Relaxed point defects in GaNSm (P4/nmm)

Each is one defect in a periodic cell, named by the atoms that it adds and removes. Nearby atoms may have rearranged, and its site needn't be the most stable one. Unless it was free, the lattice is the bulk crystal's, which may come from another functional.

One Ga vacancy (Ga15N16Sm16), relaxed in r2SCAN:
47
Lattice="-7.2977 -7.2977 0 7.2977 -7.2977 0 0 7.2977 7.3473" pbc="T T T"
N -6.386 -6.386 0.979
N 0.912 -6.386 1.13
Sm -0.836 -11.935 1.187
N 0.912 -10.064 1.217
N -2.737 -10.034 1.232
Sm -0.932 -8.23 1.195
Sm 2.756 -8.23 1.195
Sm -4.637 -8.134 1.187
N -2.766 -6.386 1.217
N 4.591 -6.386 1.217
Sm -4.637 -4.637 1.187
Sm -0.932 -4.541 1.195
Sm 2.756 -4.541 1.195
N -2.737 -2.737 1.232
N 0.912 -2.707 1.217
Sm -0.836 -0.836 1.187
Ga 0.912 -6.386 3.102
Ga 0.912 -10.108 3.196
Ga -2.81 -6.386 3.196
Ga 4.634 -6.386 3.196
Ga -2.737 -2.737 3.193
Ga 0.912 -2.663 3.196
Ga 4.561 -2.737 3.193
Ga -0.934 -8.232 4.161
Ga -4.519 -4.519 4.189
Ga -0.934 -4.539 4.161
Ga 2.758 -4.539 4.161
Ga -0.954 -0.954 4.189
Ga 2.778 -0.954 4.189
Ga -4.539 -0.934 4.161
Ga -0.954 2.778 4.189
Sm 0.912 -6.386 6.051
N -0.918 -4.555 6.131
N 2.742 -4.555 6.131
N -4.555 -0.918 6.131
N 6.38 -0.918 6.131
Sm 0.912 0.912 6.135
Sm -2.737 -2.737 6.186
Sm 0.912 -2.724 6.159
Sm 4.561 -2.737 6.186
N -0.92 -0.92 6.166
N 2.744 -0.92 6.166
Sm -2.724 0.912 6.159
Sm 4.548 0.912 6.159
N -0.92 2.744 6.166
N 2.744 2.744 6.166
Sm 0.912 4.548 6.159
